Relaxed structures from a DFT study of these cases:
- a 2-atom Ta cluster on bare tetragonal W2N(001), of the β-Mo2N type
- a single Ta adatom on bare tetragonal W2N(001), of the β-Mo2N type
- a 3-atom Ta cluster on bare tetragonal W2N(001), of the β-Mo2N type
- a 4-atom Ta cluster on bare tetragonal W2N(001), of the β-Mo2N type
- a 5-atom Ta cluster on bare tetragonal W2N(001), of the β-Mo2N type
- a 6-atom Ta cluster on bare tetragonal W2N(001), of the β-Mo2N type

They can include metastable forms and reference structures, such as a clean host or a free molecule. Learned potentials proposed many of the starting structures, and made any amorphous part.

A slab (N32TaW64), relaxed in PBEsol with the first 48 atoms held:
97
Lattice="12.1025 0 0 0 12.1025 0 0 0 24.8" pbc="T T F"
W 3.026 0 2
W 9.077 0 2
W 0 3.026 2
W 6.051 3.026 2
W 3.026 6.051 2
W 9.077 6.051 2
W 0 9.077 2
W 6.051 9.077 2
N 4.538 1.513 2.143
N 10.59 1.513 2.143
N 1.513 4.538 2.143
N 7.564 4.538 2.143
N 4.538 7.564 2.143
N 10.59 7.564 2.143
N 1.513 10.59 2.143
N 7.564 10.59 2.143
W 0 0 2.286
W 6.051 0 2.286
W 3.026 3.026 2.286
W 9.077 3.026 2.286
W 0 6.051 2.286
W 6.051 6.051 2.286
W 3.026 9.077 2.286
W 9.077 9.077 2.286
W 1.513 1.513 3.96
W 7.564 1.513 3.96
W 4.538 4.538 3.96
W 10.59 4.538 3.96
W 1.513 7.564 3.96
W 7.564 7.564 3.96
W 4.538 10.59 3.96
W 10.59 10.59 3.96
N 3.026 0 4.103
N 9.077 0 4.103
N 0 3.026 4.103
N 6.051 3.026 4.103
N 3.026 6.051 4.103
N 9.077 6.051 4.103
N 0 9.077 4.103
N 6.051 9.077 4.103
W 4.538 1.513 4.246
W 10.59 1.513 4.246
W 1.513 4.538 4.246
W 7.564 4.538 4.246
W 4.538 7.564 4.246
W 10.59 7.564 4.246
W 1.513 10.59 4.246
W 7.564 10.59 4.246
W 0.001 0.02 6.119
N 1.511 1.515 6.058
N 7.559 1.509 6.064
W 3.006 3.025 6.117
W 9.065 3.033 6.136
N 4.535 4.534 6.064
N 10.583 4.546 6.068
W 6.058 6.04 6.137
W 12.096 6.063 6.137
N 1.516 7.569 6.064
N 7.571 7.557 6.068
W 3.046 9.078 6.117
W 9.088 9.07 6.136
N 4.54 10.588 6.058
N 10.595 10.594 6.064
W 6.05 12.082 6.119
W 3.026 0 6.323
W 9.077 0 6.312
W 12.088 3.04 6.32
W 6.082 3.056 6.31
W 3.026 6.051 6.312
W 9.077 6.051 6.332
W 12.072 9.046 6.31
W 6.066 9.062 6.32
W 10.566 1.515 7.978
W 7.554 4.527 7.984
W 1.513 4.56 7.978
W 4.539 7.543 7.978
W 10.6 7.576 7.984
W 7.588 10.587 7.978
W 1.548 1.471 8.115
W 4.515 1.495 8.055
W 7.598 1.538 8.063
W 10.611 4.519 8.065
W 4.567 4.576 8.063
W 1.485 7.526 8.063
W 7.544 7.583 8.065
W 1.536 10.608 8.055
W 4.504 10.632 8.115
W 10.555 10.564 8.063
N 12.013 0.01 8.259
N 3.016 3.113 8.254
N 3.035 8.989 8.255
N 6.14 12.092 8.259
N 9.077 3.055 8.351
N 12.073 6.049 8.352
N 6.08 6.053 8.352
N 9.076 9.048 8.351
Ta 3.026 0 9.66

A slab (N32TaW64), relaxed in PBEsol with the first 48 atoms held:
97
Lattice="12.1025 0 0 0 12.1025 0 0 0 24.8" pbc="T T F"
W 3.026 0 2
W 9.077 0 2
W 0 3.026 2
W 6.051 3.026 2
W 3.026 6.051 2
W 9.077 6.051 2
W 0 9.077 2
W 6.051 9.077 2
N 4.538 1.513 2.143
N 10.59 1.513 2.143
N 1.513 4.538 2.143
N 7.564 4.538 2.143
N 4.538 7.564 2.143
N 10.59 7.564 2.143
N 1.513 10.59 2.143
N 7.564 10.59 2.143
W 0 0 2.286
W 6.051 0 2.286
W 3.026 3.026 2.286
W 9.077 3.026 2.286
W 0 6.051 2.286
W 6.051 6.051 2.286
W 3.026 9.077 2.286
W 9.077 9.077 2.286
W 1.513 1.513 3.96
W 7.564 1.513 3.96
W 4.538 4.538 3.96
W 10.59 4.538 3.96
W 1.513 7.564 3.96
W 7.564 7.564 3.96
W 4.538 10.59 3.96
W 10.59 10.59 3.96
N 3.026 0 4.103
N 9.077 0 4.103
N 0 3.026 4.103
N 6.051 3.026 4.103
N 3.026 6.051 4.103
N 9.077 6.051 4.103
N 0 9.077 4.103
N 6.051 9.077 4.103
W 4.538 1.513 4.246
W 10.59 1.513 4.246
W 1.513 4.538 4.246
W 7.564 4.538 4.246
W 4.538 7.564 4.246
W 10.59 7.564 4.246
W 1.513 10.59 4.246
W 7.564 10.59 4.246
W 6.046 0.009 6.133
N 1.522 1.504 6.068
N 7.567 1.517 6.064
W 3.035 3.02 6.133
W 9.094 3.029 6.117
N 4.542 4.542 6.064
N 10.589 4.538 6.059
W 12.099 6.033 6.117
W 6.055 6.068 6.118
N 1.508 7.56 6.064
N 7.564 7.564 6.059
W 3.016 9.082 6.132
W 9.059 9.074 6.116
N 4.529 10.599 6.068
N 10.586 10.585 6.064
W 0.005 12.093 6.133
W 3.025 0 6.334
W 9.077 0 6.312
W 0.016 3.009 6.322
W 6.02 2.995 6.311
W 3.026 6.051 6.312
W 9.077 6.051 6.33
W 0.031 9.108 6.31
W 6.035 9.093 6.322
W 4.55 1.525 7.978
W 10.59 1.489 7.975
W 1.538 4.538 7.975
W 7.582 4.555 8.049
W 10.572 7.548 8.047
W 4.514 7.564 7.975
W 1.501 10.577 7.978
W 7.564 10.614 7.975
W 1.492 1.533 8.064
W 7.54 1.478 8.063
W 4.504 4.514 8.063
W 10.562 4.568 8.113
W 7.592 7.535 8.113
W 1.547 7.588 8.063
W 4.559 10.569 8.064
W 10.614 10.625 8.063
N 0.029 0.001 8.347
N 6.022 -0.001 8.347
N 9.088 2.936 8.255
N 3.025 2.997 8.347
N 0.09 6.04 8.257
N 5.962 6.062 8.257
N 3.026 9.105 8.347
N 9.066 9.166 8.255
Ta 9.078 6.052 9.638

A slab (N32TaW64), relaxed in PBEsol with the first 48 atoms held:
97
Lattice="12.1025 0 0 0 12.1025 0 0 0 24.8" pbc="T T F"
W 3.026 0 2
W 9.077 0 2
W 0 3.026 2
W 6.051 3.026 2
W 3.026 6.051 2
W 9.077 6.051 2
W 0 9.077 2
W 6.051 9.077 2
N 4.538 1.513 2.143
N 10.59 1.513 2.143
N 1.513 4.538 2.143
N 7.564 4.538 2.143
N 4.538 7.564 2.143
N 10.59 7.564 2.143
N 1.513 10.59 2.143
N 7.564 10.59 2.143
W 0 0 2.286
W 6.051 0 2.286
W 3.026 3.026 2.286
W 9.077 3.026 2.286
W 0 6.051 2.286
W 6.051 6.051 2.286
W 3.026 9.077 2.286
W 9.077 9.077 2.286
W 1.513 1.513 3.96
W 7.564 1.513 3.96
W 4.538 4.538 3.96
W 10.59 4.538 3.96
W 1.513 7.564 3.96
W 7.564 7.564 3.96
W 4.538 10.59 3.96
W 10.59 10.59 3.96
N 3.026 0 4.103
N 9.077 0 4.103
N 0 3.026 4.103
N 6.051 3.026 4.103
N 3.026 6.051 4.103
N 9.077 6.051 4.103
N 0 9.077 4.103
N 6.051 9.077 4.103
W 4.538 1.513 4.246
W 10.59 1.513 4.246
W 1.513 4.538 4.246
W 7.564 4.538 4.246
W 4.538 7.564 4.246
W 10.59 7.564 4.246
W 1.513 10.59 4.246
W 7.564 10.59 4.246
W 0.019 0.013 6.12
W 6.001 0.042 6.074
N 1.511 1.511 6.067
N 7.569 1.511 6.057
W 3.029 3.038 6.124
W 9.069 3.029 6.128
N 4.533 4.535 6.062
N 10.599 4.546 6.061
W 0.029 6.038 6.109
W 6.046 6.045 6.117
N 1.519 7.571 6.061
N 7.56 7.554 6.087
W 3.029 9.076 6.127
N 4.543 10.593 6.058
N 10.562 10.551 6.08
W 3.039 0.015 6.319
W 9.136 0.014 6.316
W 0.018 3.04 6.317
W 6.053 3.021 6.319
W 9.066 6.013 6.323
W 3.028 6.058 6.328
W 6.029 9.022 6.328
W 9.084 9.044 6.266
W 0.009 9.109 6.326
W 7.529 10.631 7.948
W 4.546 1.513 7.975
W 10.608 1.528 7.964
W 1.513 4.54 7.974
W 7.55 4.5 7.962
W 10.524 7.52 8.018
W 4.53 7.563 7.978
W 1.543 10.59 7.969
W 1.548 1.544 8.065
W 7.576 1.502 8.053
W 4.536 4.52 8.061
W 10.618 4.497 8.056
W 7.568 7.479 8.143
W 1.485 7.559 8.057
W 4.544 10.589 8.056
W 10.725 10.726 8.105
N 6.014 0.039 8.291
N 3.037 3.042 8.331
N 9.077 3.018 8.328
N 0.007 6.029 8.316
N 6.03 6.024 8.31
N 3.025 9.068 8.326
N 0.097 0.078 8.366
N 9.106 7.619 9.424
Ta 9.014 9.534 9.686

A slab (N32TaW64, net moment 1.1 μB), relaxed in r2SCAN+rVV10 with the first 48 atoms held:
97
Lattice="12.1025 0 0 0 12.1025 0 0 0 24.8" pbc="T T F"
W 3.026 0 2
W 9.077 0 2
W 0 3.026 2
W 6.051 3.026 2
W 3.026 6.051 2
W 9.077 6.051 2
W 0 9.077 2
W 6.051 9.077 2
N 4.538 1.513 2.143
N 10.59 1.513 2.143
N 1.513 4.538 2.143
N 7.564 4.538 2.143
N 4.538 7.564 2.143
N 10.59 7.564 2.143
N 1.513 10.59 2.143
N 7.564 10.59 2.143
W 0 0 2.286
W 6.051 0 2.286
W 3.026 3.026 2.286
W 9.077 3.026 2.286
W 0 6.051 2.286
W 6.051 6.051 2.286
W 3.026 9.077 2.286
W 9.077 9.077 2.286
W 1.513 1.513 3.96
W 7.564 1.513 3.96
W 4.538 4.538 3.96
W 10.59 4.538 3.96
W 1.513 7.564 3.96
W 7.564 7.564 3.96
W 4.538 10.59 3.96
W 10.59 10.59 3.96
N 3.026 0 4.103
N 9.077 0 4.103
N 0 3.026 4.103
N 6.051 3.026 4.103
N 3.026 6.051 4.103
N 9.077 6.051 4.103
N 0 9.077 4.103
N 6.051 9.077 4.103
W 4.538 1.513 4.246
W 10.59 1.513 4.246
W 1.513 4.538 4.246
W 7.564 4.538 4.246
W 4.538 7.564 4.246
W 10.59 7.564 4.246
W 1.513 10.59 4.246
W 7.564 10.59 4.246
W 6.046 0.012 6.141
N 1.523 1.502 6.076
N 7.571 1.52 6.068
W 3.038 3.021 6.141
W 9.098 3.029 6.107
N 4.546 4.545 6.068
N 10.595 4.533 6.062
W 12.099 6.029 6.109
W 6.055 6.073 6.109
N 1.505 7.557 6.068
N 7.559 7.569 6.062
W 3.013 9.082 6.141
W 9.055 9.073 6.107
N 4.528 10.6 6.076
N 10.583 10.582 6.068
W 0.005 12.09 6.141
W 9.077 0 6.328
W 0.019 3.007 6.341
W 6.008 2.982 6.327
W 3.026 6.051 6.328
W 9.077 6.051 6.342
W 0.043 9.12 6.326
W 6.032 9.095 6.341
W 3.026 0 6.355
W 4.551 1.526 7.985
W 10.583 1.493 7.977
W 1.534 4.545 7.978
W 4.518 7.558 7.978
W 1.5 10.577 7.985
W 7.571 10.61 7.977
W 1.484 1.541 8.079
W 7.526 1.468 8.075
W 4.495 4.501 8.075
W 7.593 4.565 8.06
W 10.544 4.588 8.132
W 7.611 7.516 8.131
W 10.562 7.538 8.059
W 1.556 7.601 8.075
W 4.567 10.561 8.079
W 10.627 10.634 8.075
N 9.086 2.935 8.251
N 0.092 6.043 8.254
N 5.96 6.06 8.254
N 9.068 9.168 8.252
N 0.034 0.007 8.381
N 3.019 2.991 8.381
N 3.032 9.111 8.381
N 6.017 12.096 8.381
Ta 9.077 6.052 9.708

A slab (N32TaW64), relaxed in RPBE with the first 48 atoms held:
97
Lattice="12.1025 0 0 0 12.1025 0 0 0 24.8" pbc="T T F"
W 3.026 0 2
W 9.077 0 2
W 0 3.026 2
W 6.051 3.026 2
W 3.026 6.051 2
W 9.077 6.051 2
W 0 9.077 2
W 6.051 9.077 2
N 4.538 1.513 2.143
N 10.59 1.513 2.143
N 1.513 4.538 2.143
N 7.564 4.538 2.143
N 4.538 7.564 2.143
N 10.59 7.564 2.143
N 1.513 10.59 2.143
N 7.564 10.59 2.143
W 0 0 2.286
W 6.051 0 2.286
W 3.026 3.026 2.286
W 9.077 3.026 2.286
W 0 6.051 2.286
W 6.051 6.051 2.286
W 3.026 9.077 2.286
W 9.077 9.077 2.286
W 1.513 1.513 3.96
W 7.564 1.513 3.96
W 4.538 4.538 3.96
W 10.59 4.538 3.96
W 1.513 7.564 3.96
W 7.564 7.564 3.96
W 4.538 10.59 3.96
W 10.59 10.59 3.96
N 3.026 0 4.103
N 9.077 0 4.103
N 0 3.026 4.103
N 6.051 3.026 4.103
N 3.026 6.051 4.103
N 9.077 6.051 4.103
N 0 9.077 4.103
N 6.051 9.077 4.103
W 4.538 1.513 4.246
W 10.59 1.513 4.246
W 1.513 4.538 4.246
W 7.564 4.538 4.246
W 4.538 7.564 4.246
W 10.59 7.564 4.246
W 1.513 10.59 4.246
W 7.564 10.59 4.246
N 1.52 1.506 6.132
N 7.57 1.517 6.127
N 4.542 4.544 6.127
N 10.594 4.534 6.119
N 1.509 7.559 6.127
N 7.56 7.568 6.119
N 4.532 10.597 6.132
N 10.584 10.586 6.127
W 6.051 0.006 6.209
W 3.031 3.026 6.209
W 9.097 3.032 6.201
W 12.096 6.031 6.202
W 6.058 6.072 6.201
W 3.02 9.077 6.209
W 9.057 9.07 6.201
W 0 12.097 6.209
W 3.026 0 6.419
W 9.077 0 6.4
W 0.017 3.008 6.415
W 6.023 2.998 6.391
W 3.026 6.051 6.4
W 9.077 6.051 6.399
W 0.028 9.105 6.391
W 6.034 9.094 6.415
W 4.552 1.527 8.089
W 10.592 1.491 8.091
W 1.535 4.536 8.091
W 4.516 7.567 8.091
W 1.499 10.576 8.089
W 7.561 10.612 8.091
W 1.494 1.531 8.17
W 7.53 1.483 8.167
W 4.51 4.505 8.167
W 7.6 4.574 8.178
W 10.535 4.595 8.233
W 7.619 7.509 8.233
W 10.554 7.53 8.177
W 1.542 7.597 8.167
W 4.557 10.572 8.17
W 10.623 10.619 8.167
N 9.088 2.934 8.402
N 0.092 6.04 8.404
N 5.96 6.062 8.403
N 9.066 9.169 8.403
N 0.032 -0.001 8.509
N 6.019 0.001 8.509
N 3.027 2.993 8.509
N 3.025 9.109 8.509
Ta 9.077 6.051 9.892

A slab (N32Ta2W64), relaxed in PBEsol with the first 48 atoms held:
98
Lattice="12.1025 0 0 0 12.1025 0 0 0 24.8" pbc="T T F"
W 3.026 0 2
W 9.077 0 2
W 0 3.026 2
W 6.051 3.026 2
W 3.026 6.051 2
W 9.077 6.051 2
W 0 9.077 2
W 6.051 9.077 2
N 4.538 1.513 2.143
N 10.59 1.513 2.143
N 1.513 4.538 2.143
N 7.564 4.538 2.143
N 4.538 7.564 2.143
N 10.59 7.564 2.143
N 1.513 10.59 2.143
N 7.564 10.59 2.143
W 0 0 2.286
W 6.051 0 2.286
W 3.026 3.026 2.286
W 9.077 3.026 2.286
W 0 6.051 2.286
W 6.051 6.051 2.286
W 3.026 9.077 2.286
W 9.077 9.077 2.286
W 1.513 1.513 3.96
W 7.564 1.513 3.96
W 4.538 4.538 3.96
W 10.59 4.538 3.96
W 1.513 7.564 3.96
W 7.564 7.564 3.96
W 4.538 10.59 3.96
W 10.59 10.59 3.96
N 3.026 0 4.103
N 9.077 0 4.103
N 0 3.026 4.103
N 6.051 3.026 4.103
N 3.026 6.051 4.103
N 9.077 6.051 4.103
N 0 9.077 4.103
N 6.051 9.077 4.103
W 4.538 1.513 4.246
W 10.59 1.513 4.246
W 1.513 4.538 4.246
W 7.564 4.538 4.246
W 4.538 7.564 4.246
W 10.59 7.564 4.246
W 1.513 10.59 4.246
W 7.564 10.59 4.246
W 3.026 3.039 6.002
N 1.52 1.519 6.111
N 7.552 1.513 6.058
W 9.066 3.046 6.118
N 4.543 4.549 6.079
N 10.582 4.548 6.06
W 12.087 6.078 6.108
N 1.518 7.563 6.055
N 7.566 7.565 6.067
W 3.056 9.082 6.102
W 9.086 9.058 6.11
N 4.513 10.607 6.058
N 10.586 10.58 6.065
W 6.055 12.048 6.112
W 12.086 12.068 6.11
W 6.058 6.066 6.151
W 12.079 3.007 6.301
W 6.126 3.121 6.291
W 3.093 6.109 6.303
W 9.102 6.062 6.328
W 12.081 9.042 6.322
W 6.071 9.081 6.321
W 9.041 12.082 6.299
W 2.976 12.1 6.391
W 7.528 1.537 8.05
W 10.484 1.52 7.957
W 4.578 1.579 8.045
N 3.3 3.218 8.012
W 1.548 4.466 8.01
W 7.59 4.532 7.986
W 4.543 7.588 7.994
W 10.609 7.562 7.986
W 7.603 10.582 7.982
W 10.662 4.517 8.054
W 4.702 4.73 8.109
W 1.501 7.505 8.053
W 7.587 7.603 8.062
W 1.544 10.534 8.072
W 10.517 10.553 8.058
W 4.551 10.664 8.114
W 1.164 1.341 8.173
N 3.045 9.012 8.248
N 9.066 3.056 8.323
N 0.003 6.041 8.325
N 11.902 11.993 8.333
N 6.156 12.062 8.282
N 6.176 6.162 8.41
N 9.087 9.042 8.351
Ta 3.063 0.132 9.621
Ta 2.558 2.796 9.822

A slab (N32Ta2W64), relaxed in PBEsol with the first 48 atoms held:
98
Lattice="12.1025 0 0 0 12.1025 0 0 0 24.8" pbc="T T F"
W 3.026 0 2
W 9.077 0 2
W 0 3.026 2
W 6.051 3.026 2
W 3.026 6.051 2
W 9.077 6.051 2
W 0 9.077 2
W 6.051 9.077 2
N 4.538 1.513 2.143
N 10.59 1.513 2.143
N 1.513 4.538 2.143
N 7.564 4.538 2.143
N 4.538 7.564 2.143
N 10.59 7.564 2.143
N 1.513 10.59 2.143
N 7.564 10.59 2.143
W 0 0 2.286
W 6.051 0 2.286
W 3.026 3.026 2.286
W 9.077 3.026 2.286
W 0 6.051 2.286
W 6.051 6.051 2.286
W 3.026 9.077 2.286
W 9.077 9.077 2.286
W 1.513 1.513 3.96
W 7.564 1.513 3.96
W 4.538 4.538 3.96
W 10.59 4.538 3.96
W 1.513 7.564 3.96
W 7.564 7.564 3.96
W 4.538 10.59 3.96
W 10.59 10.59 3.96
N 3.026 0 4.103
N 9.077 0 4.103
N 0 3.026 4.103
N 6.051 3.026 4.103
N 3.026 6.051 4.103
N 9.077 6.051 4.103
N 0 9.077 4.103
N 6.051 9.077 4.103
W 4.538 1.513 4.246
W 10.59 1.513 4.246
W 1.513 4.538 4.246
W 7.564 4.538 4.246
W 4.538 7.564 4.246
W 10.59 7.564 4.246
W 1.513 10.59 4.246
W 7.564 10.59 4.246
W 0.012 0.001 5.997
W 6.057 0.031 6.104
N 1.521 1.516 6.083
N 7.583 1.49 6.056
W 9.028 3.028 6.106
N 4.537 4.54 6.066
N 10.59 4.531 6.057
W 0.018 6.044 6.119
W 6.034 6.058 6.105
N 1.524 7.559 6.06
N 7.555 7.559 6.064
W 3.048 9.066 6.104
W 9.042 9.062 6.11
N 4.538 10.598 6.055
N 10.596 10.597 6.111
W 3.042 3.029 6.152
W 3.084 0.067 6.304
W 6.057 3.048 6.324
W 0.096 3.101 6.291
W 9.055 6.015 6.301
W 3.039 6.077 6.328
W 6.02 9.056 6.324
W 12.088 9.055 6.303
W 9.074 12.052 6.391
N 0.191 0.279 8.008
W 4.56 1.52 7.994
W 10.655 1.556 8.041
W 10.621 4.504 8.048
W 1.505 4.564 7.982
W 7.561 4.571 7.981
W 10.596 7.458 7.956
W 4.535 7.585 7.981
W 1.44 10.629 8.005
W 7.628 1.514 8.111
W 1.707 1.679 8.113
W 4.577 4.564 8.061
W 7.526 7.49 8.057
W 1.493 7.634 8.053
W 4.486 10.58 8.051
W 7.513 10.62 8.069
W 10.415 10.236 8.172
N 5.987 0.02 8.251
N 9.038 3.127 8.271
N 0.031 6.044 8.324
N 6.018 6.061 8.346
N 8.965 8.876 8.334
N 3.017 9.081 8.318
N 3.137 3.153 8.412
Ta 9.212 0.048 9.62
Ta 11.866 11.635 9.816

A slab (N32Ta2W64), relaxed in PBEsol with the first 48 atoms held:
98
Lattice="12.1025 0 0 0 12.1025 0 0 0 24.8" pbc="T T F"
W 3.026 0 2
W 9.077 0 2
W 0 3.026 2
W 6.051 3.026 2
W 3.026 6.051 2
W 9.077 6.051 2
W 0 9.077 2
W 6.051 9.077 2
N 4.538 1.513 2.143
N 10.59 1.513 2.143
N 1.513 4.538 2.143
N 7.564 4.538 2.143
N 4.538 7.564 2.143
N 10.59 7.564 2.143
N 1.513 10.59 2.143
N 7.564 10.59 2.143
W 0 0 2.286
W 6.051 0 2.286
W 3.026 3.026 2.286
W 9.077 3.026 2.286
W 0 6.051 2.286
W 6.051 6.051 2.286
W 3.026 9.077 2.286
W 9.077 9.077 2.286
W 1.513 1.513 3.96
W 7.564 1.513 3.96
W 4.538 4.538 3.96
W 10.59 4.538 3.96
W 1.513 7.564 3.96
W 7.564 7.564 3.96
W 4.538 10.59 3.96
W 10.59 10.59 3.96
N 3.026 0 4.103
N 9.077 0 4.103
N 0 3.026 4.103
N 6.051 3.026 4.103
N 3.026 6.051 4.103
N 9.077 6.051 4.103
N 0 9.077 4.103
N 6.051 9.077 4.103
W 4.538 1.513 4.246
W 10.59 1.513 4.246
W 1.513 4.538 4.246
W 7.564 4.538 4.246
W 4.538 7.564 4.246
W 10.59 7.564 4.246
W 1.513 10.59 4.246
W 7.564 10.59 4.246
W 6.069 0.023 6.136
N 1.509 1.521 6.055
N 7.573 1.504 6.071
W 9.073 3.004 6.096
W 2.971 3.103 6.053
N 4.542 4.536 6.057
N 10.585 4.534 6.055
W 6.016 6.055 6.123
W 12.095 6.054 6.116
N 1.514 7.571 6.063
N 7.565 7.558 6.061
W 9.12 9.028 6.12
W 3.042 9.088 6.139
N 4.566 10.6 6.084
N 10.61 10.572 6.062
W 0.008 12.098 6.134
W 6.059 3.012 6.347
W 12.092 3.022 6.306
W 3.018 6.084 6.323
W 9.105 6.064 6.305
W 6.021 9.041 6.321
W 0.013 9.073 6.325
W 2.996 12.058 6.31
W 9.111 12.077 6.313
W 10.587 1.502 7.974
W 4.338 1.648 8.047
W 1.472 4.56 7.967
W 10.61 7.527 7.974
W 4.547 7.583 7.997
W 7.682 10.442 7.954
W 1.536 10.596 7.985
W 1.458 1.479 8.052
W 4.574 4.542 8.107
W 7.556 4.504 8.05
W 10.625 4.553 8.053
W 1.533 7.559 8.06
W 7.584 7.561 8.056
W 4.438 10.592 8.132
W 10.585 10.598 8.056
W 7.595 1.522 8.159
N 9.17 3.03 8.246
N 2.889 3.112 8.238
N 6.297 11.86 8.199
N 0.009 6.072 8.345
N 6.043 6.118 8.278
N 12.097 12.073 8.337
N 9.177 8.982 8.367
N 2.999 9.061 8.371
Ta 6.148 3.014 9.704
Ta 5.472 0.405 9.9

A slab (N32Ta2W64, net moment 0.4 μB), relaxed in PBEsol with the first 48 atoms held:
98
Lattice="12.1025 0 0 0 12.1025 0 0 0 24.8" pbc="T T F"
W 3.026 0 2
W 9.077 0 2
W 0 3.026 2
W 6.051 3.026 2
W 3.026 6.051 2
W 9.077 6.051 2
W 0 9.077 2
W 6.051 9.077 2
N 4.538 1.513 2.143
N 10.59 1.513 2.143
N 1.513 4.538 2.143
N 7.564 4.538 2.143
N 4.538 7.564 2.143
N 10.59 7.564 2.143
N 1.513 10.59 2.143
N 7.564 10.59 2.143
W 0 0 2.286
W 6.051 0 2.286
W 3.026 3.026 2.286
W 9.077 3.026 2.286
W 0 6.051 2.286
W 6.051 6.051 2.286
W 3.026 9.077 2.286
W 9.077 9.077 2.286
W 1.513 1.513 3.96
W 7.564 1.513 3.96
W 4.538 4.538 3.96
W 10.59 4.538 3.96
W 1.513 7.564 3.96
W 7.564 7.564 3.96
W 4.538 10.59 3.96
W 10.59 10.59 3.96
N 3.026 0 4.103
N 9.077 0 4.103
N 0 3.026 4.103
N 6.051 3.026 4.103
N 3.026 6.051 4.103
N 9.077 6.051 4.103
N 0 9.077 4.103
N 6.051 9.077 4.103
W 4.538 1.513 4.246
W 10.59 1.513 4.246
W 1.513 4.538 4.246
W 7.564 4.538 4.246
W 4.538 7.564 4.246
W 10.59 7.564 4.246
W 1.513 10.59 4.246
W 7.564 10.59 4.246
N 7.577 1.498 6.049
N 10.595 4.549 6.048
W 0.015 0.007 6.095
W 6.021 0.051 6.085
N 1.514 1.51 6.056
W 3.019 3.041 6.117
W 9.044 3.02 6.101
N 4.53 4.543 6.058
W 0.032 6.033 6.103
W 6.042 6.052 6.12
N 1.529 7.559 6.057
N 7.566 7.568 6.084
W 3.04 9.065 6.123
N 4.546 10.592 6.056
N 10.578 10.567 6.084
W 3.039 0.01 6.303
W 6.038 3.047 6.311
W 0.034 3.055 6.3
W 9.055 6.009 6.304
W 3.03 6.059 6.331
W 6.022 9.011 6.322
W 0.018 9.082 6.318
W 9.098 9.069 6.289
W 9.118 0.003 6.353
W 4.51 1.525 7.966
W 10.605 1.546 8.037
W 1.505 4.534 7.973
W 7.552 4.502 7.968
W 10.634 4.511 8.04
W 10.521 7.496 8.012
W 4.54 7.572 7.982
W 1.558 10.586 7.961
W 7.509 10.629 8.01
W 7.533 1.485 8.1
W 1.57 1.557 8.053
W 4.55 4.513 8.055
W 7.546 7.442 8.13
W 1.472 7.588 8.051
W 4.524 10.583 8.05
W 10.729 10.692 8.145
N 0.165 0.048 8.261
N 5.943 0.044 8.262
N 3.034 3.064 8.343
N 9.062 3.086 8.252
N 0.022 6.034 8.317
N 6.007 6.018 8.335
N 3.03 9.051 8.331
N 9.089 7.531 9.42
Ta 9.158 0.076 9.654
Ta 9.038 9.426 9.76

A slab (N32Ta2W64, net moment 0.3 μB), relaxed in r2SCAN+rVV10 with the first 48 atoms held:
98
Lattice="12.1025 0 0 0 12.1025 0 0 0 24.8" pbc="T T F"
W 3.026 0 2
W 9.077 0 2
W 0 3.026 2
W 6.051 3.026 2
W 3.026 6.051 2
W 9.077 6.051 2
W 0 9.077 2
W 6.051 9.077 2
N 4.538 1.513 2.143
N 10.59 1.513 2.143
N 1.513 4.538 2.143
N 7.564 4.538 2.143
N 4.538 7.564 2.143
N 10.59 7.564 2.143
N 1.513 10.59 2.143
N 7.564 10.59 2.143
W 0 0 2.286
W 6.051 0 2.286
W 3.026 3.026 2.286
W 9.077 3.026 2.286
W 0 6.051 2.286
W 6.051 6.051 2.286
W 3.026 9.077 2.286
W 9.077 9.077 2.286
W 1.513 1.513 3.96
W 7.564 1.513 3.96
W 4.538 4.538 3.96
W 10.59 4.538 3.96
W 1.513 7.564 3.96
W 7.564 7.564 3.96
W 4.538 10.59 3.96
W 10.59 10.59 3.96
N 3.026 0 4.103
N 9.077 0 4.103
N 0 3.026 4.103
N 6.051 3.026 4.103
N 3.026 6.051 4.103
N 9.077 6.051 4.103
N 0 9.077 4.103
N 6.051 9.077 4.103
W 4.538 1.513 4.246
W 10.59 1.513 4.246
W 1.513 4.538 4.246
W 7.564 4.538 4.246
W 4.538 7.564 4.246
W 10.59 7.564 4.246
W 1.513 10.59 4.246
W 7.564 10.59 4.246
W 0.018 12.101 5.963
W 6.053 0.034 6.074
N 1.514 1.514 6.088
N 7.574 1.489 6.055
W 9.014 3.029 6.105
N 4.533 4.539 6.072
N 10.584 4.526 6.061
W 0.024 6.04 6.116
W 6.031 6.058 6.105
N 1.525 7.555 6.063
N 7.558 7.563 6.07
W 3.059 9.058 6.102
W 9.04 9.074 6.117
N 4.54 10.598 6.054
N 10.606 10.615 6.132
W 3.042 3.024 6.159
W 3.093 0.078 6.317
W 0.111 3.118 6.307
W 6.053 3.052 6.345
W 9.045 6.006 6.313
W 3.044 6.082 6.349
W 6.003 9.037 6.34
W 12.084 9.052 6.321
W 9.055 12.044 6.418
N 0.187 0.275 7.98
W 4.558 1.502 7.997
W 1.498 4.558 7.991
W 7.558 4.584 7.988
W 10.603 7.455 7.952
W 4.537 7.582 7.993
W 1.438 10.624 8.005
W 7.671 1.539 8.134
W 10.652 1.538 8.055
W 1.717 1.68 8.133
W 10.63 4.498 8.06
W 4.581 4.56 8.074
W 7.536 7.488 8.068
W 1.483 7.649 8.062
W 4.463 10.567 8.06
W 7.501 10.643 8.08
N 5.987 0.022 8.224
W 10.413 10.222 8.2
N 9.04 3.145 8.286
N 0.038 6.044 8.344
N 3.012 9.074 8.342
N 3.148 3.159 8.446
N 6.014 6.066 8.373
N 8.961 8.866 8.364
Ta 9.204 0.038 9.656
Ta 11.897 11.66 9.814
